Relaxed surfaces of NaAl3 (P63/mmc)

Miller indices refer to the conventional cell with roughly a = 5.6 Å, c = 17.8 Å. A slab's termination, or an adsorbate's site, needn't be the most stable one. Unless it was free, the lattice is the bulk crystal's, which may come from another functional.

A (0001) slab (36 Al and 12 Na atoms), relaxed in r2SCAN:
48
Lattice="5.6271 0 0 0 9.7464 0 0 0 32.43" pbc="T T F"
Al 0 9.728 7.503
Na 2.814 1.587 7.833
Na 0 6.506 7.949
Al 0 1.687 9.548
Al 1.412 4.065 9.609
Al 4.215 4.065 9.609
Al 1.42 8.896 9.609
Al 4.207 8.896 9.609
Al 2.814 6.456 9.67
Al 0 0.005 11.841
Na 2.814 1.621 11.78
Al 0 3.193 11.786
Al 2.814 4.811 11.843
Na 0 6.478 11.791
Al 2.814 8.183 11.797
Al 0 1.642 14.029
Al 1.382 4.032 13.988
Al 4.245 4.032 13.988
Al 2.814 6.515 13.97
Al 1.426 8.915 14.025
Al 4.201 8.915 14.025
Na 2.814 1.62 15.582
Na 0 6.494 15.567
Al 0 0.005 16.238
Al 2.814 4.869 16.192
Na 0 3.253 16.848
Na 2.814 8.125 16.863
Al 1.432 0.841 18.442
Al 4.196 0.841 18.442
Al 2.814 3.232 18.401
Al 1.388 5.705 18.405
Al 4.239 5.705 18.405
Al 0 8.104 18.46
Al 0 0.062 20.587
Al 2.814 1.681 20.644
Na 0 3.252 20.65
Al 2.814 4.868 20.589
Al 0 6.437 20.633
Na 2.814 8.141 20.639
Al 1.401 0.808 22.821
Al 4.226 0.808 22.821
Al 1.394 5.724 22.821
Al 4.233 5.724 22.821
Al 0 8.164 22.76
Al 2.814 3.186 22.882
Na 2.814 8.113 24.481
Na 0 3.287 24.597
Al 2.814 4.892 24.927

A (0001) slab (18 Al and 6 Na atoms), relaxed in r2SCAN with the first 12 atoms held:
24
Lattice="5.6271 0 0 -2.8135 4.8732 0 0 0 31.7924" pbc="T T F"
Al 0 0 11.812
Na 2.814 1.624 11.812
Al 0 3.249 11.812
Al 0 1.648 13.997
Al -1.386 4.049 13.997
Al 1.386 4.049 13.997
Na 2.814 1.624 15.577
Al 0 0 16.215
Na 0 3.249 16.853
Al 1.427 0.824 18.433
Al 4.2 0.824 18.433
Al 2.814 3.225 18.433
Al 0 0 7.506
Na 2.814 1.624 7.705
Al 0 1.642 9.621
Al -1.391 4.052 9.621
Al 1.391 4.052 9.621
Al 0 0 20.583
Al 2.814 1.624 20.618
Na 0 3.249 20.593
Al 1.406 0.812 22.806
Al 4.221 0.812 22.806
Al 2.814 3.25 22.806
Na 0 3.249 24.298

A (10-10) slab (54 Al and 18 Na atoms), relaxed in r2SCAN:
72
Lattice="5.6271 0 0 0 17.61 0 0 0 27.863" pbc="T T F"
Na 0 9.415 7.22
Na 0 17 7.22
Al 0 4.402 7.549
Al 2.814 11.144 7.523
Na 0 13.207 7.487
Al 2.814 15.271 7.523
Al 1.38 2.233 8.288
Al 4.247 2.233 8.288
Al 1.38 6.572 8.288
Al 4.247 6.572 8.288
Al 2.814 0.032 8.923
Al 2.814 8.773 8.923
Al 2.814 4.402 8.991
Al 2.814 13.207 9.225
Al 1.365 10.998 9.872
Al 4.262 10.998 9.872
Al 1.365 15.417 9.872
Al 4.262 15.417 9.872
Na 0 0.646 10.676
Al 2.814 2.224 10.734
Al 2.814 6.581 10.734
Na 0 8.159 10.676
Al 0 13.207 10.748
Na 0 4.402 10.763
Al 0 10.958 12.227
Al 0 15.457 12.227
Al 2.814 4.402 12.335
Na 2.814 9.433 12.304
Na 2.814 16.982 12.304
Na 2.814 13.207 12.353
Al 1.422 2.222 13.112
Al 4.205 2.222 13.112
Al 1.422 6.583 13.112
Al 4.205 6.583 13.112
Al 0 0 13.931
Al 0 8.805 13.931
Al 0 13.207 13.863
Al 0 4.402 14
Al 1.422 11.027 14.751
Al 4.205 11.027 14.751
Al 1.422 15.388 14.751
Al 4.205 15.388 14.751
Na 2.814 4.402 15.51
Al 2.814 13.207 15.528
Na 2.814 0.628 15.559
Al 0 2.153 15.636
Al 0 6.652 15.636
Na 2.814 8.177 15.559
Al 0 4.402 17.115
Al 2.814 11.029 17.129
Na 0 13.207 17.1
Al 2.814 15.386 17.129
Na 0 9.451 17.187
Na 0 16.964 17.187
Al 1.365 2.193 17.991
Al 4.262 2.193 17.991
Al 1.365 6.612 17.991
Al 4.262 6.612 17.991
Al 2.814 4.402 18.638
Al 2.814 8.837 18.94
Al 2.814 13.207 18.872
Al 2.814 17.578 18.94
Al 1.38 11.038 19.575
Al 4.247 11.038 19.575
Al 1.38 15.377 19.575
Al 4.247 15.377 19.575
Al 2.814 2.339 20.34
Al 2.814 6.466 20.34
Al 0 13.207 20.314
Na 0 4.402 20.376
Na 0 0.61 20.643
Na 0 8.195 20.643

A (10-11) slab (54 Al and 18 Na atoms), relaxed in r2SCAN with the first 29 atoms held:
72
Lattice="5.6271 0 0 2.8135 18.2718 0 0 0 29.1333" pbc="T T F"
Na 5.627 15.854 11.885
Na 2.814 10.563 12.107
Al 2.814 17.371 12.33
Al 5.627 5.887 12.498
Al 5.627 12.675 12.666
Na 2.814 1.21 12.889
Na 2.814 14.191 13.111
Al 5.627 3.309 13.495
Al 5.627 10.13 13.672
Na 2.814 4.839 13.894
Al 1.427 7.805 13.884
Al 4.2 7.805 13.884
Al 5.627 0.777 14.455
Al 4.2 16.73 14.644
Al 7.055 16.73 14.644
Al 5.627 14.373 14.846
Al 4.2 12.015 15.049
Al 7.055 12.015 15.049
Al 2.814 9.696 15.238
Al 1.386 2.669 15.809
Al 4.241 2.669 15.809
Na 5.627 5.635 15.799
Al 2.814 0.344 16.021
Al 2.814 7.164 16.198
Na 2.814 14.554 16.582
Na 5.627 9.263 16.803
Al 5.627 16.071 17.027
Al 2.814 4.587 17.195
Al 2.814 11.375 17.363
Na 5.627 11.855 7.514
Al 2.814 7.133 7.987
Al 2.814 13.78 8.046
Na 5.627 2.544 8.301
Na 5.627 15.537 8.269
Al 2.814 4.589 8.908
Na 5.627 6.14 9.054
Al 4.245 9.05 9.144
Al 7.01 9.05 9.144
Al 2.814 11.351 9.109
Al 2.814 2.052 9.76
Al 2.814 15.694 10.022
Al 4.237 18.034 9.971
Al 7.017 18.034 9.971
Al 4.251 13.298 10.383
Al 7.004 13.298 10.383
Al 5.627 10.949 10.56
Al 1.395 3.968 11.113
Al 4.232 3.968 11.113
Na 2.814 6.93 11.167
Al 5.627 1.637 11.347
Al 5.627 8.442 11.513
Na 2.814 18.172 17.534
Na 5.627 12.895 17.802
Al 2.814 2.014 18.211
Al 2.814 8.81 18.411
Al 1.436 6.496 18.596
Al 4.191 6.496 18.596
Na 5.627 3.556 18.667
Al 4.247 15.397 19.245
Al 7.007 15.397 19.245
Al 5.627 17.705 19.289
Al 4.247 10.705 19.675
Al 7.007 10.705 19.675
Al 2.814 12.991 19.681
Al 5.627 8.437 19.946
Al 1.421 1.375 20.496
Al 4.206 1.375 20.496
Al 2.814 17.323 20.538
Al 5.627 5.971 20.76
Na 2.814 4.39 20.853
Na 5.627 13.265 21.456
Al 2.814 14.911 21.544

A (11-24) slab (90 Al and 30 Na atoms), relaxed in r2SCAN:
120
Lattice="9.7464 0 0 0 20.899 0 0 0 26.692" pbc="T T F"
Al 8.257 2.405 7.677
Al 1.49 12.854 7.677
Na 3.128 3.857 8.026
Na 6.619 14.307 8.026
Na 1.558 9.608 8.494
Na 8.189 20.058 8.494
Al 0.784 1.502 8.606
Al 9.613 4.44 8.648
Al 4.031 7.083 8.63
Al 8.963 11.951 8.606
Al 0.134 14.89 8.648
Al 5.715 17.532 8.63
Al 5.838 1.585 8.667
Na 6.485 4.963 8.713
Al 8.899 7.086 8.735
Al 7.858 9.463 8.682
Al 3.909 12.035 8.667
Na 3.261 15.413 8.713
Al 0.847 17.535 8.735
Al 1.888 19.912 8.682
Al 4.966 9.561 8.751
Al 4.781 20.01 8.751
Al 1.62 6.34 9.492
Al 8.126 16.789 9.492
Al 3.228 1.09 9.7
Al 6.518 11.539 9.7
Na 8.126 2.33 10.745
Na 1.621 12.78 10.745
Al 4.118 5.531 10.837
Al 5.628 15.981 10.837
Al 4.885 2.912 10.899
Al 4.861 13.361 10.899
Al 0.803 0.188 10.983
Al 8.821 5.492 10.989
Al 3.221 8.068 11.003
Al 8.944 10.637 10.983
Al 0.925 15.941 10.989
Al 6.525 18.517 11.003
Al 5.703 0.246 11.068
Al 0.056 8.048 11.073
Na 6.474 8.035 11.109
Al 4.044 10.695 11.068
Na 3.273 18.484 11.109
Al 9.69 18.498 11.073
Na 1.612 3.453 11.209
Na 8.134 13.902 11.209
Al 6.465 4.819 12.203
Al 1.659 9.915 12.202
Al 3.281 15.268 12.203
Al 8.087 20.365 12.202
Na 3.255 0.824 12.981
Na 6.492 11.273 12.981
Al 0 1.359 13.346
Al 4.038 3.938 13.319
Al 8.924 3.986 13.294
Na 1.619 6.584 13.346
Al 4.677 6.584 13.346
Al 8.254 6.584 13.346
Al 0 11.808 13.346
Al 0.822 14.435 13.294
Al 5.709 14.388 13.319
Al 1.493 17.033 13.346
Al 5.069 17.033 13.346
Na 8.127 17.033 13.346
Al 4.038 9.229 13.373
Al 8.924 9.181 13.398
Al 0.822 19.631 13.398
Al 5.709 19.679 13.373
Na 6.492 1.894 13.711
Na 3.255 12.344 13.711
Al 1.659 3.252 14.49
Al 6.465 8.348 14.489
Al 8.087 13.701 14.49
Al 3.281 18.798 14.489
Na 1.612 9.714 15.483
Na 8.134 20.164 15.483
Al 4.044 2.472 15.624
Al 0.056 5.119 15.619
Na 6.474 5.133 15.583
Al 5.703 12.922 15.624
Na 3.273 15.582 15.583
Al 9.69 15.569 15.619
Al 8.944 2.53 15.709
Al 3.221 5.1 15.689
Al 8.821 7.676 15.703
Al 0.803 12.979 15.709
Al 6.525 15.549 15.689
Al 0.925 18.125 15.703
Al 4.885 10.255 15.793
Al 4.861 20.705 15.793
Na 1.621 0.388 15.947
Al 4.118 7.636 15.855
Na 8.126 10.837 15.947
Al 5.628 18.086 15.855
Al 6.518 1.628 16.992
Al 3.228 12.077 16.992
Al 1.62 6.828 17.2
Al 8.126 17.277 17.2
Al 4.966 3.607 17.941
Al 4.781 14.056 17.941
Al 3.909 1.132 18.025
Al 7.858 3.705 18.01
Al 8.899 6.082 17.957
Na 6.485 8.204 17.979
Al 9.613 8.727 18.044
Al 5.838 11.582 18.025
Al 1.888 14.154 18.01
Al 0.847 16.531 17.957
Na 3.261 18.653 17.979
Al 0.134 19.177 18.044
Al 8.963 1.216 18.086
Al 4.031 6.085 18.062
Al 0.784 11.666 18.086
Al 5.715 16.534 18.062
Na 1.558 3.559 18.198
Na 8.189 14.008 18.198
Na 3.128 9.31 18.666
Na 6.619 19.759 18.666
Al 1.49 0.313 19.015
Al 8.257 10.763 19.015
